Relaxed structures: Pbam Ru5Si3(010) on I4/mmm SnF4(001)

3 cells of Ru5Si3(010) on 4 of SnF4(001), with [001] along [100]; the film is strained by +3.6% and +1.2% in the plane and −2.0% along its normal. The learned potential PET-MAD placed the film on the substrate, for up to three pairs of terminations. DFT then relaxed up to 6 Å on each side of the interface, with the rest of the substrate held and the rest of the film rigid, and the same atoms of each slab alone.

The interface (80 F, 45 Ru, 27 Si and 20 Sn atoms), relaxed in r2SCAN+rVV10:
172
Lattice="4.0647 0 0 0 16.2588 0 0 0 48" pbc="T T F"
F 4.053 0 6.978
F 4.053 4.065 6.978
F 4.053 8.13 6.978
F 4.053 12.194 6.978
F 4.063 2.03 8.841
F 2.028 4.061 8.841
F 4.063 6.095 8.841
F 2.028 8.126 8.841
F 4.063 10.159 8.841
F 2.028 12.191 8.841
F 4.063 14.224 8.841
F 2.028 16.255 8.841
Sn 4.061 4.061 8.856
Sn 4.061 8.126 8.856
Sn 4.061 12.19 8.856
Sn 4.061 16.255 8.856
F 4.061 0.003 10.746
F 4.061 4.067 10.746
F 4.061 8.132 10.746
F 4.061 12.197 10.746
F 2.03 2.034 10.879
F 2.03 6.099 10.879
F 2.03 10.163 10.879
F 2.03 14.228 10.879
F 2.032 0 12.77
F 0 2.032 12.77
Sn 2.032 2.032 12.77
F 2.032 4.065 12.77
F 0 6.097 12.77
Sn 2.032 6.097 12.77
F 2.032 8.129 12.77
F 0 10.162 12.77
Sn 2.032 10.162 12.77
F 2.032 12.194 12.77
F 0 14.226 12.77
Sn 2.032 14.226 12.77
F 0 0 14.673
F 2.032 2.032 14.671
F 0 4.065 14.673
F 2.032 6.097 14.671
F 0 8.129 14.673
F 2.032 10.162 14.671
F 0 12.194 14.673
F 2.032 14.226 14.671
Sn 0 0 16.573
F 2.032 0 16.573
F 0 2.032 16.573
Sn 0 4.065 16.573
F 2.032 4.065 16.573
F 0 6.097 16.573
Sn 0 8.129 16.573
F 2.032 8.129 16.573
F 0 10.162 16.573
Sn 0 12.194 16.573
F 2.032 12.194 16.573
F 0 14.226 16.573
F 0 0 18.474
F 2.032 2.032 18.476
F 0 4.065 18.474
F 2.032 6.097 18.476
F 0 8.129 18.474
F 2.032 10.162 18.476
F 0 12.194 18.474
F 2.032 14.226 18.476
F 2.032 0 20.377
F 0 2.032 20.377
Sn 2.032 2.032 20.377
F 2.032 4.065 20.377
F 0 6.097 20.377
Sn 2.032 6.097 20.377
F 2.032 8.129 20.377
F 0 10.162 20.377
Sn 2.032 10.162 20.377
F 2.032 12.194 20.377
F 0 14.226 20.377
Sn 2.032 14.226 20.377
F 0.039 12.212 22.041
F 0.017 0.078 22.204
F 4.063 4.109 22.235
F 2.032 2.036 22.271
F 2.026 6.106 22.262
F 1.976 10.274 22.264
F 1.996 14.197 22.295
F 3.769 8.699 23.555
Sn 0.645 12.438 23.863
Sn 0.088 0.237 24.095
Sn 0.005 4.334 24.117
F 0.035 2.24 24.199
F 2.119 0.252 24.267
F 2.036 4.122 24.279
F 0.225 14.531 24.341
F 4.037 6.209 24.392
F 2.677 12.494 24.373
F 0.863 10.652 24.848
F 1.846 8.099 25.383
Sn 3.967 8.845 25.442
F 0.066 0.239 26.048
F 0.002 4.006 26.061
F 4.038 12.228 26.793
F 3.977 6.553 26.977
Ru 3.976 10.042 27.99
Si 4.021 13.287 28.085
Ru 4.019 4.601 28.158
Si 4.001 7.699 28.21
Ru 4.021 15.82 28.195
Si 4.011 2.111 28.261
Ru 1.989 13.96 29.043
Ru 1.979 2.739 29.123
Ru 1.965 8.373 29.142
Si 1.969 10.729 29.345
Si 1.981 5.163 29.443
Si 1.986 0.023 29.485
Ru 4.013 11.989 30.089
Ru 4.003 6.526 30.218
Ru 4.014 1.169 30.4
Ru 4.013 3.862 30.728
Ru 4.008 9.282 30.703
Ru 4.019 14.732 30.725
Si 1.984 13.43 31.407
Si 1.982 2.633 31.549
Si 1.979 8.033 31.498
Ru 1.977 11.047 31.746
Ru 1.977 5.62 31.813
Ru 1.983 0.216 31.894
Ru 4.011 12.828 32.849
Ru 4.015 2.038 32.926
Si 4.011 4.747 32.887
Ru 4.013 7.423 32.855
Si 4.011 10.191 32.858
Si 4.014 15.496 32.908
Ru 1.98 3.814 33.889
Ru 1.98 9.233 33.889
Ru 1.98 14.653 33.889
Si 1.981 1.375 34.185
Si 1.981 6.795 34.185
Si 1.981 12.214 34.185
Ru 4.011 0.178 35.039
Ru 4.011 5.598 35.039
Ru 4.011 11.017 35.039
Ru 4.016 2.89 35.474
Ru 4.016 8.309 35.474
Ru 4.016 13.729 35.474
Si 1.984 4.082 36.326
Si 1.984 9.502 36.326
Si 1.984 14.921 36.326
Ru 1.98 1.105 36.575
Ru 1.98 6.525 36.575
Ru 1.98 11.945 36.575
Si 4.012 1.987 37.644
Si 4.012 7.406 37.644
Si 4.012 12.826 37.644
Ru 4.013 4.784 37.721
Ru 4.013 10.203 37.721
Ru 4.013 15.623 37.721
Ru 1.979 2.961 38.612
Ru 1.979 8.38 38.612
Ru 1.979 13.8 38.612
Si 1.979 0.116 38.802
Si 1.979 5.536 38.802
Si 1.979 10.956 38.802
Ru 4.01 1.319 39.903
Ru 4.01 6.739 39.903
Ru 4.01 12.159 39.903
Ru 4.016 3.919 40.279
Ru 4.016 9.338 40.279
Ru 4.016 14.758 40.279
Si 1.978 2.217 40.918
Si 1.978 7.637 40.918
Si 1.978 13.056 40.918
Ru 1.98 5 41.009
Ru 1.98 10.42 41.009
Ru 1.98 15.84 41.009

The strained slab of Pbam Ru5Si3(010) alone (45 Ru and 27 Si atoms), relaxed in r2SCAN+rVV10:
72
Lattice="4.0647 0 0 0 16.2588 0 0 0 25.92" pbc="T T F"
Si 4.039 2.451 6.492
Si 4.039 7.996 6.508
Si 4.039 13.332 6.494
Ru 4.039 5.114 6.577
Ru 4.039 10.666 6.573
Ru 4.039 16.027 6.581
Ru 2.007 3.209 7.406
Ru 2.006 8.807 7.393
Ru 2.006 14.095 7.398
Si 2.006 0.22 7.814
Si 2.006 5.559 7.818
Si 2.006 11.154 7.826
Ru 4.039 6.96 8.602
Ru 4.039 1.538 8.663
Ru 4.039 12.401 8.664
Ru 4.039 4.246 9.084
Ru 4.039 9.681 9.082
Ru 4.039 15.096 9.085
Si 2.007 2.989 9.841
Si 2.006 8.405 9.799
Si 2.006 13.85 9.837
Ru 2.006 0.588 10.2
Ru 2.007 6.012 10.174
Ru 2.006 11.446 10.22
Ru 4.039 2.394 11.267
Si 4.039 5.113 11.254
Ru 4.039 7.808 11.252
Si 4.039 10.501 11.262
Ru 4.039 13.248 11.267
Si 4.039 15.929 11.263
Ru 2.006 4.197 12.266
Ru 2.006 9.617 12.266
Ru 2.006 15.037 12.266
Si 2.007 1.758 12.562
Si 2.007 7.178 12.562
Si 2.007 12.598 12.562
Ru 4.037 0.561 13.416
Ru 4.037 5.981 13.416
Ru 4.037 11.401 13.416
Ru 4.042 3.273 13.851
Ru 4.042 8.693 13.851
Ru 4.042 14.112 13.851
Si 2.01 4.465 14.703
Si 2.01 9.885 14.703
Si 2.01 15.305 14.703
Ru 2.006 1.489 14.952
Ru 2.006 6.909 14.952
Ru 2.006 12.328 14.952
Si 4.038 2.37 16.02
Si 4.038 7.79 16.02
Si 4.038 13.209 16.02
Ru 4.039 5.167 16.098
Ru 4.039 10.587 16.098
Ru 4.039 16.006 16.098
Ru 2.005 3.344 16.989
Ru 2.005 8.764 16.989
Ru 2.005 14.184 16.989
Si 2.006 0.5 17.18
Si 2.006 5.919 17.18
Si 2.006 11.339 17.18
Ru 4.036 1.703 18.28
Ru 4.036 7.122 18.28
Ru 4.036 12.542 18.28
Ru 4.042 4.302 18.656
Ru 4.042 9.722 18.656
Ru 4.042 15.142 18.656
Si 2.004 2.601 19.295
Si 2.004 8.02 19.295
Si 2.004 13.44 19.295
Ru 2.006 5.384 19.386
Ru 2.006 10.803 19.386
Ru 2.006 16.223 19.386

The interface (80 F, 45 Ru, 27 Si and 20 Sn atoms), relaxed in r2SCAN+rVV10:
172
Lattice="4.0647 0 0 0 16.2588 0 0 0 48" pbc="T T F"
F 4.053 0 6.963
F 4.053 4.065 6.963
F 4.053 8.13 6.963
F 4.053 12.194 6.963
F 4.063 2.03 8.826
F 2.028 4.061 8.826
Sn 4.061 4.061 8.841
F 4.063 6.095 8.826
F 2.028 8.126 8.826
Sn 4.061 8.126 8.841
F 4.063 10.159 8.826
F 2.028 12.191 8.826
Sn 4.061 12.19 8.841
F 4.063 14.224 8.826
F 2.028 16.255 8.826
Sn 4.061 16.255 8.841
F 4.061 0.003 10.731
F 4.061 4.067 10.731
F 4.061 8.132 10.731
F 4.061 12.197 10.731
F 2.03 2.034 10.864
F 2.03 6.099 10.864
F 2.03 10.163 10.864
F 2.03 14.228 10.864
F 2.032 0 12.755
F 0 2.032 12.755
Sn 2.032 2.032 12.755
F 2.032 4.065 12.755
F 0 6.097 12.755
Sn 2.032 6.097 12.755
F 2.032 8.129 12.755
F 0 10.162 12.755
Sn 2.032 10.162 12.755
F 2.032 12.194 12.755
F 0 14.226 12.755
Sn 2.032 14.226 12.755
F 0 0 14.658
F 2.032 2.032 14.655
F 0 4.065 14.658
F 2.032 6.097 14.655
F 0 8.129 14.658
F 2.032 10.162 14.655
F 0 12.194 14.658
F 2.032 14.226 14.655
Sn 0 0 16.558
F 2.032 0 16.558
F 0 2.032 16.558
Sn 0 4.065 16.558
F 2.032 4.065 16.558
F 0 6.097 16.558
Sn 0 8.129 16.558
F 2.032 8.129 16.558
F 0 10.162 16.558
Sn 0 12.194 16.558
F 2.032 12.194 16.558
F 0 14.226 16.558
F 0 0 18.459
F 2.032 2.032 18.461
F 0 4.065 18.459
F 2.032 6.097 18.461
F 0 8.129 18.459
F 2.032 10.162 18.461
F 0 12.194 18.459
F 2.032 14.226 18.461
F 2.032 0 20.361
F 0 2.032 20.361
Sn 2.032 2.032 20.361
F 2.032 4.065 20.361
F 0 6.097 20.361
Sn 2.032 6.097 20.361
F 2.032 8.129 20.361
F 0 10.162 20.361
Sn 2.032 10.162 20.361
F 2.032 12.194 20.361
F 0 14.226 20.361
Sn 2.032 14.226 20.361
F 0.004 8.156 22.138
F 0.028 4.016 22.213
F 4.037 16.11 22.226
F 2.033 1.958 22.253
F 2.024 6.093 22.28
F 2.022 10.246 22.253
F 0.028 12.226 22.279
F 2.04 14.208 22.258
Sn 4.06 7.568 23.992
F 4.045 1.922 24.146
Sn 0.022 11.969 24.149
Sn 4.046 16.194 24.108
Sn 0.021 4.234 24.153
F 0.031 10.009 24.258
F 2.056 12.152 24.338
F 2.014 16.113 24.311
F 2.027 8.066 24.404
F 4.046 14.121 24.374
F 2.054 3.885 24.571
F 4.057 0.034 26.07
F 0.009 11.924 26.115
F 4.064 5.68 26.208
F 4.061 2.788 26.612
F 4.063 8.372 26.587
Si 4.062 2.651 28.241
Ru 4.062 5.386 28.165
Si 4.062 8.117 28.213
Ru 4.062 10.935 28.2
Ru 4.062 16.065 28.206
Si 4.062 13.597 28.425
Ru 2.03 4.386 29.011
Ru 2.03 9.829 28.974
Ru 2.03 15.18 29.124
Ru 2.03 1.771 29.338
Ru 2.03 7.199 29.318
Ru 2.03 12.61 29.39
Si 4.062 0.639 30.403
Si 4.062 6.034 30.42
Si 4.062 11.411 30.445
Ru 4.062 3.475 30.6
Ru 4.062 8.884 30.562
Ru 4.062 14.307 30.721
Ru 2.03 5.269 31.526
Ru 2.03 10.647 31.528
Ru 2.03 16.139 31.541
Si 2.03 2.514 31.575
Si 2.03 7.926 31.563
Si 2.03 13.27 31.634
Ru 4.062 7.059 32.638
Ru 4.062 1.66 32.656
Ru 4.062 12.409 32.673
Si 4.061 9.97 32.95
Si 4.061 4.608 32.953
Si 4.061 15.519 33.003
Ru 2.027 3.378 33.775
Ru 2.027 8.798 33.775
Ru 2.027 14.217 33.775
Ru 2.032 0.67 34.21
Ru 2.032 6.09 34.21
Ru 2.032 11.509 34.21
Si 0 1.863 35.062
Si 0 7.282 35.062
Si 0 12.702 35.062
Ru 4.061 4.306 35.359
Ru 4.061 9.726 35.359
Ru 4.061 15.145 35.359
Ru 2.029 2.528 36.367
Si 2.027 5.22 36.362
Ru 2.029 7.947 36.367
Si 2.027 10.64 36.362
Ru 2.029 13.367 36.367
Si 2.027 16.06 36.362
Ru 4.061 0.721 37.389
Ru 4.061 6.141 37.389
Ru 4.061 11.56 37.389
Si 4.062 3.137 37.774
Si 4.062 8.557 37.774
Si 4.062 13.976 37.774
Ru 2.029 4.388 38.532
Ru 2.029 9.807 38.532
Ru 2.029 15.227 38.532
Ru 2.027 1.686 38.931
Ru 2.027 7.106 38.931
Ru 2.027 12.525 38.931
Si 4.06 0.359 39.786
Si 4.06 5.778 39.786
Si 4.06 11.198 39.786
Ru 4.061 3.372 40.198
Ru 4.061 8.792 40.198
Ru 4.061 14.212 40.198
Ru 2.026 5.363 41.023
Ru 2.026 10.782 41.023
Ru 2.026 16.202 41.023
Si 2.028 2.589 41.087
Si 2.028 8.009 41.087
Si 2.028 13.429 41.087

The strained slab of Pbam Ru5Si3(010) alone (45 Ru and 27 Si atoms), relaxed in r2SCAN+rVV10:
72
Lattice="4.0647 0 0 0 16.2588 0 0 0 25.92" pbc="T T F"
Ru 4.054 5.241 6.515
Ru 4.054 10.66 6.515
Ru 4.054 16.08 6.515
Si 4.054 2.534 6.626
Si 4.054 7.954 6.626
Si 4.054 13.373 6.626
Ru 2.022 4.123 7.298
Ru 2.022 9.543 7.298
Ru 2.022 14.963 7.298
Ru 2.022 1.536 7.629
Ru 2.022 6.955 7.629
Ru 2.022 12.375 7.629
Si 4.054 0.394 8.725
Si 4.054 5.814 8.725
Si 4.054 11.233 8.725
Ru 4.054 3.245 8.924
Ru 4.054 8.664 8.924
Ru 4.054 14.084 8.924
Ru 2.022 5.038 9.816
Ru 2.022 10.457 9.816
Ru 2.022 15.877 9.816
Si 2.022 2.256 9.879
Si 2.022 7.676 9.879
Si 2.022 13.095 9.879
Ru 4.055 1.404 10.947
Ru 4.055 6.824 10.947
Ru 4.055 12.243 10.947
Si 4.053 4.412 11.281
Si 4.053 9.832 11.281
Si 4.053 15.251 11.281
Ru 2.019 3.154 12.067
Ru 2.019 8.574 12.067
Ru 2.019 13.993 12.067
Ru 2.024 0.446 12.502
Ru 2.024 5.866 12.502
Ru 2.024 11.285 12.502
Si 4.057 1.638 13.355
Si 4.057 7.058 13.355
Si 4.057 12.478 13.355
Ru 4.053 4.082 13.651
Ru 4.053 9.501 13.651
Ru 4.053 14.921 13.651
Ru 2.022 2.304 14.659
Si 2.019 4.996 14.654
Ru 2.022 7.723 14.659
Si 2.019 10.416 14.654
Ru 2.022 13.143 14.659
Si 2.019 15.835 14.654
Ru 4.053 0.497 15.681
Ru 4.053 5.917 15.681
Ru 4.053 11.336 15.681
Si 4.055 2.913 16.066
Si 4.055 8.332 16.066
Si 4.055 13.752 16.066
Ru 2.022 4.163 16.824
Ru 2.022 9.583 16.824
Ru 2.022 15.003 16.824
Ru 2.02 1.462 17.223
Ru 2.02 6.881 17.223
Ru 2.02 12.301 17.223
Si 4.052 0.135 18.078
Si 4.052 5.554 18.078
Si 4.052 10.974 18.078
Ru 4.054 3.148 18.49
Ru 4.054 8.568 18.49
Ru 4.054 13.988 18.49
Ru 2.018 5.139 19.315
Ru 2.018 10.558 19.315
Ru 2.018 15.978 19.315
Si 2.021 2.365 19.379
Si 2.021 7.785 19.379
Si 2.021 13.205 19.379

The interface (80 F, 45 Ru, 27 Si and 20 Sn atoms), relaxed in r2SCAN+rVV10:
172
Lattice="4.0647 0 0 0 16.2588 0 0 0 48" pbc="T T F"
F 4.053 0 6.891
F 4.053 4.065 6.891
F 4.053 8.13 6.891
F 4.053 12.194 6.891
F 4.063 2.03 8.753
F 2.028 4.061 8.754
Sn 4.061 4.061 8.768
F 4.063 6.095 8.753
F 2.028 8.126 8.754
Sn 4.061 8.126 8.768
F 4.063 10.159 8.753
F 2.028 12.191 8.754
Sn 4.061 12.19 8.768
F 4.063 14.224 8.753
F 2.028 16.255 8.754
Sn 4.061 16.255 8.768
F 4.061 0.003 10.659
F 4.061 4.067 10.659
F 4.061 8.132 10.659
F 4.061 12.197 10.659
F 2.03 2.034 10.791
F 2.03 6.099 10.791
F 2.03 10.163 10.791
F 2.03 14.228 10.791
F 2.032 0 12.683
F 0 2.032 12.683
Sn 2.032 2.032 12.683
F 2.032 4.065 12.683
F 0 6.097 12.683
Sn 2.032 6.097 12.683
F 2.032 8.129 12.683
F 0 10.162 12.683
Sn 2.032 10.162 12.683
F 2.032 12.194 12.683
F 0 14.226 12.683
Sn 2.032 14.226 12.683
F 0 0 14.586
F 2.032 2.032 14.583
F 0 4.065 14.586
F 2.032 6.097 14.583
F 0 8.129 14.586
F 2.032 10.162 14.583
F 0 12.194 14.586
F 2.032 14.226 14.583
Sn 0 0 16.486
F 2.032 0 16.486
F 0 2.032 16.486
Sn 0 4.065 16.486
F 2.032 4.065 16.486
F 0 6.097 16.486
Sn 0 8.129 16.486
F 2.032 8.129 16.486
F 0 10.162 16.486
Sn 0 12.194 16.486
F 2.032 12.194 16.486
F 0 14.226 16.486
F 0 0 18.386
F 2.032 2.032 18.389
F 0 4.065 18.386
F 2.032 6.097 18.389
F 0 8.129 18.386
F 2.032 10.162 18.389
F 0 12.194 18.386
F 2.032 14.226 18.389
F 2.032 0 20.289
F 0 2.032 20.289
Sn 2.032 2.032 20.289
F 2.032 4.065 20.289
F 0 6.097 20.289
Sn 2.032 6.097 20.289
F 2.032 8.129 20.289
F 0 10.162 20.289
Sn 2.032 10.162 20.289
F 2.032 12.194 20.289
F 0 14.226 20.289
Sn 2.032 14.226 20.289
F 4.062 0.114 22.136
F 4.058 8.196 22.07
F 4.059 12.153 22.079
F 2.031 2.033 22.191
F 4.062 3.974 22.152
F 2.032 6.082 22.188
F 2.033 10.164 22.201
F 2.033 14.251 22.189
Sn 4.059 0.064 24.033
Sn 4.059 4.089 24.05
Sn 4.019 8.179 24.003
Sn 4.024 12.224 24.012
F 4.057 6.057 24.096
F 4.057 14.356 24.129
F 2.026 0.132 24.21
F 2.026 3.994 24.218
F 4.06 2.07 24.335
F 1.985 8.101 24.448
F 1.991 12.297 24.463
F 4.032 10.204 24.553
F 4.056 4.236 26.012
F 4.058 16.211 25.995
F 3.968 7.369 26.646
F 3.969 12.961 26.667
Si 3.964 8.045 28.144
Si 3.964 13.768 28.083
Ru 3.963 4.811 28.209
Ru 3.968 16.202 28.193
Si 3.957 2.42 28.253
Ru 3.963 10.353 28.986
Si 1.932 5.87 29.08
Si 1.934 0.639 29.241
Si 1.931 11.733 29.153
Ru 1.927 3.17 29.318
Ru 1.931 8.376 29.251
Ru 1.933 14.276 29.272
Ru 3.964 6.653 30.279
Ru 3.964 12.617 30.255
Ru 3.964 1.493 30.455
Si 3.964 15.115 30.532
Si 3.961 3.966 30.575
Si 3.963 8.987 30.803
Ru 1.931 10.545 31.198
Ru 1.93 5.066 31.407
Ru 1.931 16.01 31.467
Ru 1.932 2.412 31.927
Ru 1.931 7.797 31.862
Ru 1.931 13.29 31.863
Si 3.962 6.582 32.747
Si 3.963 12.069 32.691
Si 3.962 1.226 32.846
Ru 3.963 4.184 33.024
Ru 3.963 9.656 33.01
Ru 3.963 15.044 33.031
Si 1.931 3.293 34.046
Si 1.931 8.713 34.046
Si 1.931 14.133 34.046
Ru 1.929 0.583 34.051
Ru 1.929 6.002 34.051
Ru 1.929 11.422 34.051
Ru 3.963 2.353 35.077
Ru 3.963 7.773 35.077
Ru 3.963 13.193 35.077
Si 3.963 5.334 35.373
Si 3.963 10.754 35.373
Si 3.963 16.173 35.373
Ru 1.929 4.137 36.226
Ru 1.929 9.557 36.226
Ru 1.929 14.976 36.226
Ru 1.932 1.414 36.689
Ru 1.932 6.833 36.689
Ru 1.932 12.253 36.689
Si 3.966 2.636 37.496
Si 3.966 8.056 37.496
Si 3.966 13.475 37.496
Ru 3.963 5.112 37.842
Ru 3.963 10.531 37.842
Ru 3.963 15.951 37.842
Si 1.932 0.44 38.836
Ru 1.934 3.293 38.77
Si 1.932 5.859 38.836
Ru 1.934 8.712 38.77
Si 1.932 11.279 38.836
Ru 1.934 14.132 38.77
Ru 3.962 1.612 40.009
Ru 3.962 7.031 40.009
Ru 3.962 12.451 40.009
Si 3.957 4.07 40.207
Si 3.957 9.49 40.207
Si 3.957 14.909 40.207
Ru 1.922 5.043 40.99
Ru 1.922 10.463 40.99
Ru 1.922 15.883 40.99
Ru 1.931 2.404 41.13
Ru 1.931 7.823 41.13
Ru 1.931 13.243 41.13

The strained slab of Pbam Ru5Si3(010) alone (45 Ru and 27 Si atoms), relaxed in r2SCAN+rVV10:
72
Lattice="4.0647 0 0 0 16.2588 0 0 0 26.88" pbc="T T F"
Si 3.952 2.444 6.939
Si 3.951 13.766 6.916
Si 3.952 7.638 7.009
Ru 3.952 4.915 7.078
Ru 3.952 16.145 7.066
Ru 3.952 10.275 7.743
Si 1.919 5.887 7.899
Si 1.919 11.667 7.909
Si 1.919 0.665 8.028
Ru 1.919 8.332 8.048
Ru 1.919 14.26 8.043
Ru 1.919 3.206 8.069
Ru 3.951 12.546 9.042
Ru 3.952 1.545 9.22
Ru 3.952 6.658 9.219
Si 3.952 15.05 9.348
Si 3.952 3.985 9.377
Si 3.952 8.99 9.597
Ru 1.919 10.549 9.983
Ru 1.92 5.08 10.221
Ru 1.919 16.024 10.248
Ru 1.919 13.298 10.647
Ru 1.919 2.438 10.695
Ru 1.919 7.818 10.674
Si 3.951 12.078 11.478
Si 3.951 1.235 11.617
Si 3.951 6.634 11.637
Ru 3.952 4.208 11.833
Ru 3.952 9.669 11.803
Ru 3.952 15.054 11.817
Ru 1.918 0.597 12.847
Si 1.921 3.308 12.841
Ru 1.918 6.017 12.847
Si 1.921 8.727 12.841
Ru 1.918 11.436 12.847
Si 1.921 14.147 12.841
Ru 3.952 2.368 13.872
Ru 3.952 7.787 13.872
Ru 3.952 13.207 13.872
Si 3.952 5.348 14.169
Si 3.952 10.768 14.169
Si 3.952 16.188 14.169
Ru 1.918 4.151 15.022
Ru 1.918 9.571 15.022
Ru 1.918 14.991 15.022
Ru 1.921 1.428 15.485
Ru 1.921 6.848 15.485
Ru 1.921 12.267 15.485
Si 3.955 2.65 16.292
Si 3.955 8.07 16.292
Si 3.955 13.49 16.292
Ru 3.952 5.126 16.637
Ru 3.952 10.546 16.637
Ru 3.952 15.965 16.637
Si 1.921 0.454 17.632
Ru 1.923 3.307 17.566
Si 1.921 5.874 17.632
Ru 1.923 8.727 17.566
Si 1.921 11.293 17.632
Ru 1.923 14.146 17.566
Ru 3.951 1.626 18.805
Ru 3.951 7.046 18.805
Ru 3.951 12.465 18.805
Si 3.946 4.085 19.003
Si 3.946 9.504 19.003
Si 3.946 14.924 19.003
Ru 1.911 5.058 19.786
Ru 1.911 10.477 19.786
Ru 1.911 15.897 19.786
Ru 1.92 2.418 19.925
Ru 1.92 7.838 19.925
Ru 1.92 13.257 19.925
